Relaxed structures: I4/mcm Mo5Si3(110) on Fm-3m Au(110)

2 cells of Mo5Si3(110) on 6 of Au(110), with [001] along [1-1-2]; the film is strained by +4.5% and +2.9% in the plane and −2.4% along its normal. The learned potential PET-MAD placed the film on the substrate, for up to three pairs of terminations. DFT then relaxed up to 6 Å on each side of the interface, with the rest of the substrate held and the rest of the film rigid, and the same atoms of each slab alone.

The interface (48 Au, 40 Mo and 24 Si atoms), relaxed in r2SCAN+rVV10:
112
Lattice="2.9074 4.1116 0 -11.6294 8.2232 0 0 0 38.4" pbc="T T F"
Au -1.448 2.052 7.226
Au -7.262 6.164 7.226
Au -4.355 6.164 7.226
Au -1.447 6.164 7.226
Au -10.17 10.275 7.226
Au -7.262 10.275 7.226
Au -5.81 4.108 8.485
Au -2.903 4.108 8.485
Au 0.005 4.108 8.485
Au -11.625 8.22 8.485
Au -8.717 8.22 8.485
Au -5.81 8.22 8.485
Au -1.45 2.054 10.068
Au -7.264 6.166 10.068
Au -4.357 6.166 10.068
Au -1.45 6.166 10.068
Au -10.172 10.278 10.068
Au -7.264 10.278 10.068
Au 0.002 0.001 11.483
Au -5.813 4.112 11.483
Au -2.906 4.112 11.483
Au 0.002 4.112 11.483
Au -8.72 8.224 11.483
Au -5.813 8.224 11.483
Au -1.409 2.124 12.928
Au -1.464 6.141 12.911
Au -7.267 6.208 12.96
Au -4.377 6.206 13.011
Au -7.293 10.199 12.958
Au -10.156 10.259 12.985
Au -5.789 4.129 14.253
Au 2.899 4.115 14.252
Au -2.899 4.043 14.439
Au 0.06 4.314 14.457
Au -5.833 8.353 14.536
Au -8.779 7.927 14.583
Au -1.068 2.166 15.759
Au -1.734 6.186 15.758
Au -7.871 10.206 15.806
Au -6.796 6.103 15.878
Au -4.112 7.442 16.68
Au -10.475 8.938 16.708
Au 1.536 3.503 16.753
Au -4.373 4.713 16.772
Au -6.472 8.668 17.549
Au -8.576 7.079 17.67
Au -0.779 4.669 17.758
Au -2.585 2.868 17.88
Si -4.623 6.027 18.887
Si -8.82 12.081 18.903
Mo 0.256 2.434 19.034
Mo -2.198 7.246 19.011
Mo -4.153 8.886 19.028
Mo -9.164 9.376 19.043
Mo -2.647 4.629 20.004
Mo 0.81 5.216 20.01
Mo -6.582 7.327 19.996
Mo -6.963 10.63 20.003
Si -0.683 3.201 21.209
Si -1.158 6.633 21.197
Mo 0.549 0.775 21.288
Mo 1.995 2.849 21.295
Mo -5.29 4.921 21.279
Mo -3.859 6.976 21.278
Si -8.447 8.635 21.282
Si -5.068 9.349 21.27
Mo -2.51 4.503 22.527
Mo 0.673 5.325 22.534
Mo -6.603 7.364 22.564
Mo -6.888 10.648 22.569
Si 2.708 3.877 23.526
Si -4.558 5.932 23.519
Mo 0.061 2.661 23.573
Mo -1.911 7.142 23.567
Mo -4.29 8.831 23.602
Mo -9.187 9.203 23.611
Si -2.376 2.848 24.579
Si -0.924 4.905 24.582
Si -8.192 6.961 24.582
Si -6.737 9.016 24.579
Mo 1.535 4.707 25.564
Mo -3.384 5.096 25.558
Mo -5.733 6.762 25.564
Mo -7.745 11.264 25.558
Si 1.253 1.819 25.663
Si -3.108 7.987 25.663
Mo -0.787 3.263 26.587
Mo -1.068 6.544 26.587
Mo -8.337 8.6 26.587
Mo -5.148 9.43 26.587
Mo 0.527 0.789 27.883
Mo 1.981 2.849 27.883
Si -2.614 4.551 27.902
Mo -5.288 4.905 27.883
Si 0.757 5.251 27.906
Mo -3.834 6.957 27.883
Si -6.511 7.307 27.906
Si -6.975 10.719 27.902
Mo -1.121 6.586 29.248
Mo -8.39 8.642 29.248
Mo -0.729 3.224 29.253
Mo -5.09 9.391 29.253
Si 1.253 1.82 30.2
Mo 1.575 4.681 30.213
Mo -3.417 5.127 30.209
Mo -5.694 6.737 30.213
Si -3.108 7.988 30.2
Mo -7.778 11.294 30.209
Si -2.379 2.849 31.16
Si -0.926 4.906 31.158
Si -8.194 6.962 31.158
Si -6.74 9.016 31.16

The strained slab of I4/mcm Mo5Si3(110) alone (40 Mo and 24 Si atoms), relaxed in r2SCAN+rVV10:
64
Lattice="2.9074 4.1116 0 -11.6294 8.2232 0 0 0 25.6" pbc="T T F"
Si 2.716 3.874 6.634
Si -4.552 5.93 6.634
Mo 0.294 2.503 6.837
Mo -2.133 7.303 6.839
Mo -4.067 8.67 6.837
Mo -9.402 9.359 6.839
Mo -2.583 4.539 7.809
Mo 0.75 5.265 7.809
Mo -6.519 7.321 7.809
Mo -6.944 10.706 7.809
Si -0.69 3.199 8.966
Si -1.144 6.604 8.965
Si -8.412 8.66 8.965
Si -5.051 9.367 8.966
Mo 0.533 0.786 9.059
Mo 1.994 2.851 9.059
Mo -5.275 4.906 9.059
Mo -3.828 6.953 9.059
Mo -2.506 4.484 10.295
Mo 0.671 5.32 10.297
Mo -6.597 7.376 10.297
Mo -6.867 10.652 10.295
Mo 0.061 2.669 11.335
Si 2.716 3.874 11.291
Si -4.553 5.93 11.291
Mo -1.898 7.137 11.334
Mo -4.3 8.836 11.335
Mo -9.166 9.193 11.334
Si -2.37 2.847 12.343
Si -0.917 4.904 12.346
Si -8.186 6.959 12.346
Si -6.731 9.014 12.343
Mo 1.542 4.705 13.327
Mo -3.377 5.095 13.321
Mo -5.726 6.761 13.327
Mo -7.739 11.262 13.321
Si 1.259 1.818 13.426
Si -3.102 7.986 13.426
Mo -0.78 3.262 14.35
Mo -1.062 6.543 14.351
Mo -8.33 8.599 14.351
Mo -5.141 9.429 14.35
Mo 0.534 0.788 15.646
Mo 1.987 2.848 15.646
Mo -5.281 4.903 15.646
Mo -3.827 6.956 15.646
Si -2.608 4.55 15.665
Si 0.764 5.249 15.669
Si -6.505 7.305 15.669
Si -6.969 10.717 15.665
Mo -0.722 3.223 17.017
Mo -1.115 6.585 17.012
Mo -8.383 8.641 17.012
Mo -5.083 9.39 17.017
Si 1.26 1.819 17.964
Mo 1.581 4.68 17.976
Mo -3.41 5.125 17.972
Mo -5.687 6.736 17.976
Si -3.101 7.986 17.964
Mo -7.771 11.293 17.972
Si -2.372 2.847 18.923
Si -0.919 4.905 18.922
Si -8.188 6.961 18.922
Si -6.733 9.015 18.923

The interface (48 Au, 40 Mo and 24 Si atoms), relaxed in r2SCAN+rVV10:
112
Lattice="2.9074 4.1116 0 -11.6294 8.2232 0 0 0 38.4" pbc="T T F"
Au -1.448 2.052 7.088
Au -7.262 6.164 7.088
Au -4.355 6.164 7.088
Au -1.447 6.164 7.088
Au -10.17 10.275 7.088
Au -7.262 10.275 7.088
Au -5.81 4.108 8.347
Au -2.903 4.108 8.347
Au 0.005 4.108 8.347
Au -11.625 8.22 8.347
Au -8.717 8.22 8.347
Au -5.81 8.22 8.347
Au -1.45 2.054 9.93
Au -7.264 6.166 9.93
Au -4.357 6.166 9.93
Au -1.45 6.166 9.93
Au -10.172 10.278 9.93
Au -7.264 10.278 9.93
Au 0.002 0.001 11.345
Au -5.813 4.112 11.345
Au -2.906 4.112 11.345
Au 0.002 4.112 11.345
Au -8.72 8.224 11.345
Au -5.813 8.224 11.345
Au -7.32 6.178 12.746
Au -1.42 2.039 12.813
Au -4.367 6.134 12.753
Au -1.426 6.136 12.768
Au -7.315 10.325 12.823
Au 1.458 2.103 12.87
Au -5.885 8.176 14.141
Au -2.892 4.055 14.21
Au -2.976 8.201 14.162
Au 0.042 4.123 14.336
Au -8.784 8.291 14.302
Au 0.064 0.095 14.356
Au -4.385 6.048 15.595
Au -7.406 6.102 15.577
Au -1.593 6.193 15.608
Au -1.404 2.083 15.721
Au -7.275 10.249 15.775
Au 1.649 2.345 15.975
Au -5.834 8.034 16.933
Au -3.077 8.198 17.045
Au -3.054 3.949 17.122
Au -8.788 8.133 17.165
Au -0.295 4.462 17.255
Au 0.018 1.638 18.075
Si 1.735 3.634 18.253
Si -5.751 6.053 18.437
Si -2.12 5.003 19.221
Si -9.382 6.859 19.223
Mo -2.56 2.162 19.341
Mo -4.647 3.704 19.391
Mo -6.89 8.242 19.394
Mo -9.007 9.743 19.387
Mo -0.137 3.55 20.254
Mo -7.445 5.485 20.289
Mo -4.059 6.407 20.289
Mo -11.334 8.293 20.323
Si -1.605 1.517 21.559
Mo -2.844 3.933 21.599
Si -5.521 4.246 21.62
Mo -1.367 5.95 21.612
Si -5.993 7.629 21.611
Mo -8.672 7.954 21.605
Mo -7.229 10.042 21.639
Si -9.911 10.378 21.6
Mo -0.07 3.477 22.88
Mo -7.356 5.526 22.894
Mo -4.151 6.358 22.898
Mo -11.444 8.422 22.891
Si -2.108 4.922 23.843
Mo -2.393 2.027 23.934
Mo -4.751 3.691 23.936
Si -9.387 6.977 23.851
Mo -6.755 8.195 23.934
Mo -9.113 9.858 23.936
Si 0.062 1.832 24.916
Si 1.514 3.889 24.913
Si -5.754 5.944 24.913
Si -4.299 7.999 24.916
Mo -0.945 4.084 25.897
Mo -3.299 5.744 25.892
Mo -8.213 6.14 25.897
Mo -10.567 7.799 25.892
Si -3.573 2.856 25.996
Si -7.934 9.023 25.996
Mo -1.532 1.413 26.937
Mo -5.613 4.298 26.935
Mo -5.893 7.581 26.937
Mo -9.974 10.466 26.935
Si -0.178 3.506 28.227
Mo -2.823 3.863 28.214
Si -7.446 5.562 28.227
Mo -1.414 5.96 28.211
Si -4.059 6.314 28.224
Mo -8.682 8.016 28.211
Si -11.327 8.37 28.224
Mo -7.184 10.03 28.214
Mo -1.677 1.312 29.588
Mo -5.463 4.403 29.587
Mo -6.038 7.48 29.588
Mo -9.823 10.571 29.587
Si -3.575 2.848 30.522
Mo -1.023 4.104 30.457
Mo -3.218 5.739 30.459
Mo -8.292 6.16 30.457
Mo -10.487 7.795 30.459
Si -7.936 9.015 30.522
Si 0.061 1.837 31.272
Si -4.3 8.004 31.272

The strained slab of I4/mcm Mo5Si3(110) alone (40 Mo and 24 Si atoms), relaxed in r2SCAN+rVV10:
64
Lattice="2.9074 4.1116 0 -11.6294 8.2232 0 0 0 25.92" pbc="T T F"
Si 1.504 3.886 6.597
Si -5.765 5.942 6.597
Si -2.13 4.915 7.296
Si -9.398 6.971 7.296
Mo -2.475 2.008 7.444
Mo -4.692 3.709 7.446
Mo -6.836 8.175 7.444
Mo -9.053 9.877 7.446
Mo -0.222 3.365 8.323
Mo -7.491 5.421 8.323
Mo -4.038 6.465 8.323
Mo -11.307 8.521 8.323
Mo -2.896 3.925 9.646
Mo -1.367 5.904 9.647
Mo -8.635 7.96 9.647
Mo -7.257 10.093 9.646
Si -1.645 1.485 9.658
Si -5.526 4.233 9.66
Si -6.006 7.652 9.658
Si -9.887 10.4 9.66
Mo -0.115 3.46 10.925
Mo -7.383 5.516 10.925
Mo -4.149 6.37 10.924
Mo -11.417 8.426 10.924
Si -2.131 4.914 11.887
Si -9.4 6.97 11.887
Mo -2.405 2.027 11.976
Mo -4.763 3.691 11.977
Mo -6.766 8.195 11.976
Mo -9.124 9.858 11.977
Si 0.05 1.832 12.958
Si 1.503 3.888 12.955
Si -5.766 5.944 12.955
Si -4.311 7.999 12.958
Mo -0.957 4.084 13.939
Mo -3.31 5.743 13.933
Mo -8.225 6.14 13.939
Mo -10.579 7.799 13.933
Si -3.584 2.855 14.038
Si -7.945 9.023 14.038
Mo -1.544 1.413 14.978
Mo -5.624 4.298 14.977
Mo -5.905 7.581 14.978
Mo -9.985 10.466 14.977
Si -0.19 3.506 16.268
Mo -2.835 3.863 16.256
Si -7.458 5.562 16.268
Mo -1.425 5.96 16.253
Si -4.07 6.314 16.266
Mo -8.694 8.016 16.253
Si -11.339 8.37 16.266
Mo -7.196 10.03 16.256
Mo -1.689 1.312 17.63
Mo -5.474 4.403 17.628
Mo -6.05 7.479 17.63
Mo -9.835 10.571 17.628
Mo -1.035 4.104 18.499
Mo -3.23 5.739 18.5
Mo -8.303 6.16 18.499
Mo -10.498 7.795 18.5
Si -3.586 2.848 18.564
Si -7.947 9.015 18.564
Si 0.049 1.836 19.314
Si -4.312 8.004 19.314

The interface (48 Au, 40 Mo and 24 Si atoms), relaxed in r2SCAN+rVV10:
112
Lattice="2.9074 4.1116 0 -11.6294 8.2232 0 0 0 38.4" pbc="T T F"
Au -1.448 2.052 7.313
Au -7.262 6.164 7.313
Au -4.355 6.164 7.313
Au -1.447 6.164 7.313
Au -10.17 10.275 7.313
Au -7.262 10.275 7.313
Au -5.81 4.108 8.572
Au -2.903 4.108 8.572
Au 0.005 4.108 8.572
Au -11.625 8.22 8.572
Au -8.717 8.22 8.572
Au -5.81 8.22 8.572
Au -1.45 2.054 10.156
Au -7.264 6.166 10.156
Au -4.357 6.166 10.156
Au -1.45 6.166 10.156
Au -10.172 10.278 10.156
Au -7.264 10.278 10.156
Au 0.002 0.001 11.57
Au -5.813 4.112 11.57
Au -2.906 4.112 11.57
Au 0.002 4.112 11.57
Au -8.72 8.224 11.57
Au -5.813 8.224 11.57
Au -1.367 2.031 12.993
Au -7.354 6.194 12.995
Au -4.415 6.167 12.959
Au -1.4 6.17 12.959
Au -10.131 10.229 13.126
Au -7.308 10.327 13.126
Au -2.863 4.19 14.345
Au -2.954 8.145 14.345
Au 0.166 4.106 14.48
Au -5.979 8.229 14.484
Au -11.562 8.203 14.704
Au -8.787 8.24 14.716
Au -1.395 2.231 15.818
Au -7.326 5.994 15.821
Au -4.567 6.158 15.769
Au -1.245 6.17 15.769
Au -7.333 10.223 16.336
Au -10.111 10.335 16.32
Au -2.883 4.37 17.107
Au -2.928 7.958 17.107
Au -0.427 0.457 17.591
Au -0.184 4.1 17.575
Au -8.284 7.757 17.613
Au -5.624 8.226 17.569
Si -8.728 10.272 18.646
Si -2.908 6.16 18.891
Si -10.18 8.213 18.935
Si -4.36 4.101 18.996
Mo 0.413 2.277 19.75
Si 0.736 5.179 19.689
Si -6.548 7.138 19.689
Mo -1.862 3.868 19.819
Mo -3.953 8.449 19.818
Mo -6.23 10.035 19.752
Mo -4.563 5.809 20.797
Mo -1.252 6.505 20.798
Mo -8.506 8.628 20.76
Mo -8.94 11.909 20.762
Si 1.191 1.714 22.062
Mo -1.451 2.031 22.066
Mo 0.011 4.121 22.057
Si -2.66 4.433 22.101
Mo -7.272 6.171 22.065
Si -3.157 7.881 22.099
Mo -5.828 8.193 22.058
Si -7.008 10.599 22.063
Mo -4.481 5.731 23.399
Mo -1.336 6.582 23.398
Mo -8.605 8.651 23.361
Mo -8.841 11.886 23.362
Si 0.726 5.128 24.312
Si -6.542 7.184 24.312
Mo 0.452 2.241 24.413
Mo -1.906 3.905 24.415
Mo -3.909 8.409 24.413
Mo -6.267 10.072 24.415
Si -4.361 4.101 25.395
Si -2.909 6.158 25.392
Si -10.177 8.214 25.392
Si -8.722 10.269 25.395
Si -0.729 3.069 26.434
Mo 1.915 4.288 26.384
Mo -0.464 5.97 26.379
Mo -5.353 6.344 26.384
Mo -7.732 8.026 26.379
Si -5.09 9.236 26.434
Mo -2.752 4.503 27.42
Mo -3.06 7.806 27.423
Mo -10.329 9.861 27.423
Mo -7.113 10.67 27.42
Mo -1.451 2.049 28.677
Mo -0.003 4.094 28.676
Si -4.575 5.79 28.736
Mo -7.271 6.15 28.676
Si -1.242 6.513 28.732
Mo -5.812 8.217 28.677
Si -8.511 8.569 28.732
Si -8.936 11.957 28.736
Mo -2.656 4.436 29.949
Mo -7.017 10.603 29.949
Mo 1.208 1.709 29.951
Mo -3.153 7.877 29.951
Mo 1.687 4.451 30.855
Mo -0.247 5.813 30.856
Mo -5.581 6.507 30.855
Mo -7.515 7.869 30.856
Si -0.727 3.07 31.061
Si -5.088 9.237 31.061

The strained slab of I4/mcm Mo5Si3(110) alone (40 Mo and 24 Si atoms), relaxed in r2SCAN+rVV10:
64
Lattice="2.9074 4.1116 0 -11.6294 8.2232 0 0 0 25.6" pbc="T T F"
Si -4.361 4.097 6.709
Si -2.908 6.153 6.709
Si -10.176 8.209 6.709
Si -8.723 10.265 6.709
Si 0.727 5.125 7.574
Si -6.541 7.181 7.574
Mo 0.419 2.259 7.66
Mo -1.874 3.88 7.661
Mo -3.942 8.427 7.66
Mo -6.235 10.047 7.661
Mo -4.566 5.784 8.635
Mo -1.249 6.522 8.636
Mo -8.518 8.578 8.636
Mo -8.927 11.951 8.635
Si 1.2 1.706 9.936
Mo -1.462 2.031 9.935
Mo 0.007 4.108 9.934
Si -2.655 4.432 9.937
Mo -7.261 6.164 9.934
Si -3.161 7.874 9.936
Mo -5.823 8.198 9.935
Si -7.016 10.6 9.937
Mo -4.48 5.723 11.233
Mo -1.336 6.583 11.232
Mo -8.605 8.639 11.232
Mo -8.841 11.89 11.233
Si 0.726 5.125 12.175
Si -6.542 7.18 12.175
Mo 0.452 2.237 12.276
Mo -1.906 3.901 12.278
Mo -3.909 8.405 12.276
Mo -6.267 10.069 12.278
Si -4.361 4.098 13.258
Si -2.909 6.154 13.255
Si -10.177 8.21 13.255
Si -8.722 10.265 13.258
Mo 1.915 4.285 14.246
Mo -0.464 5.967 14.242
Mo -5.353 6.341 14.246
Mo -7.732 8.023 14.242
Si -0.729 3.066 14.296
Si -5.09 9.233 14.296
Mo -2.751 4.499 15.283
Mo -3.06 7.802 15.285
Mo -10.329 9.858 15.285
Mo -7.112 10.667 15.283
Mo -1.451 2.046 16.54
Mo -0.003 4.091 16.538
Mo -7.271 6.146 16.538
Mo -5.812 8.213 16.54
Si -4.574 5.786 16.598
Si -1.242 6.51 16.594
Si -8.511 8.566 16.594
Si -8.935 11.954 16.598
Mo -2.656 4.432 17.811
Mo -3.153 7.873 17.813
Mo -10.421 9.929 17.813
Mo -7.017 10.6 17.811
Mo 1.688 4.447 18.718
Mo -0.246 5.809 18.719
Mo -5.581 6.503 18.718
Mo -7.515 7.865 18.719
Si -0.727 3.066 18.923
Si -5.088 9.233 18.923
